Relaxed crystal structures

Ba3Zn2P4 (C2/m), relaxed in HSE06:
{"group": "C2/m", "cell": {"a": 16.551, "b": 4.368, "c": 7.039, "beta": 113.67}, "sites": [["Ba", "2a", 0, 0, 0], ["Ba", "4i", 0.1436, 0, 0.579], ["Zn", "4i", 0.3286, 0, 0.04], ["P", "4i", 0.2057, 0, 0.1573], ["P", "4i", 0.4876, 0, 0.3314]]}

PbGa2I6 (R3), relaxed in HSE06:
{"group": "R3", "cell": {"a": 7.689, "c": 25.78}, "sites": [["Pb", "3a", 0, 0, 0], ["Ga", "3a", 0, 0, 0.2865], ["Ga", "3a", 0, 0, 0.3801], ["I", "9b", 0.032, 0.3369, 0.0839], ["I", "9b", 0.0329, 0.6967, 0.9159]]}

Sn2Te3 (Pnma), relaxed in HSE06:
{"group": "Pnma", "cell": {"a": 10.151, "b": 4.247, "c": 15.621}, "sites": [["Sn", "4c", 0.1618, 0.25, 0.0489], ["Sn", "4c", 0.4738, 0.75, 0.157], ["Te", "4c", -0.0171, 0.75, 0.1129], ["Te", "4c", 0.3411, 0.75, 0.986], ["Te", "4c", 0.2887, 0.25, 0.2136]]}

ScB3O6 (C2), relaxed in HSE06:
{"group": "C2", "cell": {"a": 6.072, "b": 5.897, "c": 6.476, "beta": 93.35}, "sites": [["Sc", "2a", 0, 0, 0], ["B", "2b", 0, 0.8994, 0.5], ["B", "4c", 0.2177, 0.2016, 0.7063], ["O", "4c", 0.0503, 0.0398, 0.687], ["O", "4c", 0.1877, 0.7635, 0.4643], ["O", "4c", 0.243, 0.7677, 0.0916]]}

ScB3O6 (Ibam), relaxed in HSE06:
{"group": "Ibam", "cell": {"a": 5.741, "b": 8.249, "c": 7.512}, "sites": [["Sc", "4a", 0, 0, 0.25], ["B", "4b", 0.5, 0, 0.25], ["B", "8j", 0.1335, 0.309, 0], ["O", "8j", 0.0755, 0.1529, 0], ["O", "16k", 0.1645, 0.3975, 0.1552]]}
